Relaxed surfaces of Mg5LaSb9S11Se9 (Cm)

Miller indices refer to the conventional cell with roughly a = 12.7 Å, b = 19.5 Å, c = 8.0 Å, beta = 103.8°. A slab's termination, or an adsorbate's site, needn't be the most stable one. Unless it was free, the lattice is the bulk crystal's, which may come from another functional.

A (001) slab (2 La, 10 Mg, 22 S, 18 Sb and 18 Se atoms), relaxed in r2SCAN with the first 20 atoms held:
70
Lattice="11.6152 0 0 -4.7183 10.6137 0 0 0 28.6356" pbc="T T F"
Sb 2.993 1.059 12.173
Sb -0.248 3.165 12.173
Sb 8.104 5.239 12.31
Sb 1.495 9.534 12.31
La 5.073 7.806 12.488
Se 0.425 0.654 12.919
Se 8.836 2.758 12.956
Se -1.069 9.194 12.956
Se 5.625 4.906 13.058
Se 2.198 7.133 13.058
Se 3.577 1.904 15.577
Se 0.287 4.042 15.577
Se 8.544 6.088 15.636
S 5.207 8.013 15.632
Se 2.092 10.28 15.636
Sb 1.025 1.577 16.302
Sb 9.348 3.636 16.345
Sb -0.475 10.019 16.345
Sb 5.935 5.598 16.407
Sb 2.705 7.698 16.407
Se 4.633 3.517 7.795
Se 1.332 5.662 7.795
Se 7.872 1.263 7.857
Se -2.044 7.707 7.857
S 6.262 9.636 7.992
Sb 5.319 1.022 8.539
Sb 2.085 3.208 8.501
Sb -1.226 5.276 8.539
Sb 6.975 7.281 8.677
Sb 3.82 9.331 8.677
S 2.518 0.3 9.893
S -0.749 2.423 9.893
S 7.62 4.581 9.982
S 4.39 6.756 9.97
S 1.09 8.824 9.982
Mg 6.896 10.612 10.264
Mg 8.308 2.096 10.355
Mg 5.069 4.27 10.41
Mg 1.842 6.366 10.41
Mg -1.459 8.443 10.355
S 5.725 1.748 10.833
S 2.519 3.876 10.813
S -0.729 5.941 10.833
S 7.563 8.087 10.934
S 4.318 10.196 10.934
S 3.309 5.092 17.595
S 9.824 0.826 17.69
S -3.236 9.313 17.69
S 6.583 2.989 17.774
S 0.057 7.23 17.774
Mg 5.844 8.994 18.043
Mg 7.254 0.467 18.173
Mg -2.52 6.819 18.173
Mg 4.02 2.612 18.252
Mg 0.754 4.734 18.252
S 4.701 0.147 18.642
S 1.477 2.273 18.626
S -1.775 4.355 18.642
S 6.501 6.51 18.664
S 3.308 8.585 18.664
Sb 10.308 1.53 19.975
La 3.965 6.102 20.023
Sb -2.79 10.041 19.975
Sb 7.05 3.594 20.111
Sb 0.42 7.902 20.111
Se 6.274 9.655 20.714
Se 7.788 1.128 20.757
Se 4.581 3.31 20.844
Se 1.164 5.531 20.844
Se -2.132 7.575 20.757

A (010) slab (2 La, 10 Mg, 22 S, 18 Sb and 18 Se atoms), relaxed in r2SCAN:
70
Lattice="7.9794 0 0 2.9665 12.3052 0 0 0 33.2616" pbc="T T F"
Se 6.191 1.596 7.531
Se 5.013 10.85 7.527
Sb 2.368 3.165 7.915
S 8.568 4.77 7.913
S 2.515 7.701 7.987
Sb 8.706 9.245 8.13
Mg 0.116 0.047 8.155
Sb 6.928 3.163 9.37
Se 3.909 4.454 9.491
Sb 4.263 9.394 9.453
S 1.142 1.728 9.716
Se 7.293 7.837 9.802
S 10.071 10.75 9.804
Mg 1.591 6.151 9.868
Se 5.199 11.03 11.612
S 5.989 1.702 11.709
La 3.006 2.749 11.843
S 8.837 4.583 11.791
S 2.428 7.695 11.789
Mg 7.877 0.017 11.942
Sb 8.404 9.085 11.975
Sb 7.101 3.149 13.515
S 1.049 1.549 13.636
Sb 4.272 9.44 13.555
Mg 1.701 6.092 13.686
Se 7.287 7.588 13.813
S 10.168 10.768 13.752
Se 4.059 4.667 13.868
Se 5.924 1.529 15.522
Se 5.41 10.9 15.512
S 2.498 7.685 15.632
Mg 0.157 0.043 15.689
S 8.821 4.6 15.671
Sb 2.92 3.258 15.782
Sb 8.47 9.089 15.782
Sb 6.987 2.936 17.48
Sb 4.403 9.41 17.479
S 1.015 1.532 17.63
Mg 1.64 6.196 17.573
S 10.305 10.753 17.591
Se 3.927 4.747 17.749
Se 7.408 7.682 17.739
Se 5.803 1.436 19.449
Se 5.542 10.819 19.394
S 8.685 4.616 19.51
S 2.532 7.702 19.626
Mg 3.184 12.245 19.575
Sb 2.789 3.287 19.707
Sb 8.585 9.302 19.747
Sb 6.921 2.933 21.287
Mg 9.36 6.17 21.32
La 4.49 8.901 21.418
S 0.945 1.542 21.473
S 10.32 10.736 21.47
Se 3.716 4.877 21.65
S 7.472 7.855 21.553
Mg 3.074 12.304 23.393
Se 5.81 1.685 23.459
S 8.587 4.597 23.458
S 2.625 7.881 23.545
Sb 2.78 3.242 23.808
Se 5.393 10.606 23.77
Sb 8.411 9.315 23.891
Sb 7.223 3.093 25.131
Mg 1.599 6.199 25.107
S 1.032 1.549 25.274
Sb 3.851 9.318 25.347
S 10.051 10.922 25.349
Se 3.53 4.698 25.735
Se 7.674 7.749 25.731

A (11-1) slab (2 La, 10 Mg, 22 S, 18 Sb and 18 Se atoms), relaxed in r2SCAN with the first 33 atoms held:
70
Lattice="11.6152 0 0 -5.7373 11.9162 0 0 0 30.8485" pbc="T T F"
Sb 1.025 5.114 12.518
S -1.746 8.753 12.459
La 4.054 11.22 12.477
S 6.584 7.125 12.67
Mg 4.029 7.201 13.249
Se 6.811 3.231 13.257
Se 1.179 11.08 13.349
S 1.493 7.165 13.803
Sb 4.244 3.494 13.965
S -1.779 5.427 14.014
Sb 7.085 9.155 14.014
Mg 7.278 5.49 14.624
S 9.925 1.507 14.729
Se 4.606 9.389 14.799
S 4.709 5.569 15.19
Sb -1.267 7.491 15.26
S 1.491 3.814 15.397
Sb 7.423 1.772 15.524
Mg -1.04 3.81 15.878
Se 1.647 0.048 15.986
Se 7.817 7.692 16.119
S 8.042 3.926 16.632
Sb 1.974 5.892 16.631
S 4.79 2.281 16.824
Sb 10.653 0.179 16.89
Se -0.732 10.373 17.273
Mg 2.21 2.26 17.394
Se -0.594 6.071 17.461
S -0.379 2.35 17.984
Sb 5.194 4.358 18.127
Sb -3.286 10.565 18.12
S 8.077 0.698 18.155
Se 2.558 8.751 18.664
S 5.251 9.579 7.996
S 2.331 0.025 8.594
Sb 2.861 9.789 8.903
Se -3.029 8.061 9.032
Mg 5.871 11.714 9.327
S 9.105 0.098 9.695
Sb 6.084 8.128 9.883
S 0.016 10.344 9.894
Sb 2.489 1.906 10.132
Se 0.279 6.493 10.355
Mg -2.52 10.33 10.391
Se 0.139 1.853 11.107
S 3.209 8.742 11.137
Sb 6.101 0.437 11.234
Sb -2.232 6.701 11.213
S 6.506 10.161 11.213
Se 3.587 4.93 11.772
Mg 0.721 8.78 11.845
Se 3.597 0.525 12.116
Mg 5.615 0.758 18.833
Se 2.628 4.501 18.831
La 8.709 3.074 19.315
Sb 0.052 9.019 19.419
S 3.048 0.683 19.475
S 5.576 11.171 19.526
Se 5.765 7.159 20.087
Se 5.907 3.025 20.253
Mg 3.019 11.046 20.317
S 0.481 11.034 20.721
Sb 3.4 7.453 20.881
Sb 0.101 1.213 20.987
S -2.882 9.273 20.969
Mg 6.165 9.449 21.291
Se 9.278 1.43 21.732
Sb -2.349 11.416 21.809
S 3.805 9.477 22.156
Se -4.785 11.606 22.928

A (10-1) slab (3 La, 15 Mg, 33 S, 27 Sb and 27 Se atoms), relaxed in r2SCAN with the first 35 atoms held:
105
Lattice="13.2871 0 0 0 19.479 0 0 0 26.2536" pbc="T T F"
Se 5.969 1.962 11.515
Se 5.969 17.517 11.515
Se 5.91 5.893 11.629
Se 5.91 13.586 11.629
S 9.338 0 11.714
S 9.218 7.79 11.72
S 5.742 9.74 11.745
S 9.218 11.689 11.72
S 9.303 3.884 11.764
S 9.303 15.595 11.764
La 11.855 0 13.031
Sb 11.296 7.807 13.046
Mg 8.095 9.74 12.973
Sb 11.296 11.672 13.046
Sb 5.04 0 13.075
Mg 8.241 1.915 13.13
Sb 5.011 3.882 13.15
Mg 8.143 5.835 13.114
Mg 8.143 13.644 13.114
Sb 5.011 15.597 13.15
Mg 8.241 17.564 13.13
Sb 11.345 3.941 13.18
Sb 11.345 15.538 13.18
Sb 4.873 7.813 13.325
Sb 4.873 11.666 13.325
S 7.087 0 14.449
S 7.078 3.849 14.473
S 7.079 7.834 14.503
S 7.079 11.645 14.503
S 7.078 15.63 14.473
Se 10.458 2.044 14.739
Se 10.356 5.906 14.686
Se 10.32 9.74 14.667
Se 10.356 13.573 14.686
Se 10.458 17.435 14.739
Se 11.027 7.78 7.742
Se 11.027 11.699 7.742
S 0.983 1.953 7.886
Se 10.954 3.823 7.866
Se 10.954 15.656 7.866
S 0.983 17.526 7.886
S 1.106 5.84 7.993
S 1.106 13.639 7.993
S 10.883 0 8.09
S 1.321 9.74 8.171
Mg 13.186 0 9.125
Sb 2.975 1.916 9.186
Mg 13.223 3.922 9.228
Mg 0.004 7.821 9.234
Mg 0.004 11.658 9.234
Mg 13.223 15.557 9.228
Sb 2.975 17.563 9.186
Sb 10.136 9.74 9.305
Sb 2.993 5.815 9.439
Sb 10.114 5.831 9.373
Sb 10.114 13.648 9.373
Sb 2.993 13.664 9.439
Sb 10.068 1.882 9.613
Sb 10.068 17.597 9.613
La 3.244 9.74 9.919
S 12.152 5.886 10.706
S 12.141 9.74 10.696
S 12.152 13.593 10.706
S 12.233 1.921 10.811
S 12.233 17.558 10.811
Se 2.241 0 10.856
Se 2.237 3.753 10.909
Se 2.237 15.726 10.909
Se 2.135 7.442 11.285
Se 2.135 12.037 11.285
Se 0.829 3.888 15.338
Se 0.829 15.591 15.338
S 0.713 0 15.366
Se 0.831 7.779 15.383
S 4.06 9.74 15.389
Se 0.831 11.7 15.383
S 4.155 1.932 15.519
S 4.211 5.848 15.542
S 4.211 13.631 15.542
S 4.155 17.547 15.519
La 6.482 9.74 16.617
Sb 6.239 1.922 16.794
Sb 6.239 17.557 16.794
Sb 13.276 1.926 16.917
Sb 6.255 5.765 16.916
Sb 6.255 13.714 16.916
Sb 13.276 17.553 16.917
Mg 3.127 0 16.981
Mg 3.101 3.85 17.016
Sb 0.051 5.83 17.002
Sb 0.112 9.74 17.022
Sb 0.051 13.649 17.002
Mg 3.101 15.629 17.016
Mg 3.183 7.759 17.07
Mg 3.183 11.72 17.07
S 1.937 1.899 18.267
S 2.018 5.812 18.326
S 2.106 9.74 18.318
S 2.018 13.667 18.326
S 1.937 17.58 18.267
Se 5.38 0 18.443
Se 5.36 3.815 18.467
Se 5.468 7.675 18.488
Se 5.468 11.804 18.488
Se 5.36 15.665 18.467
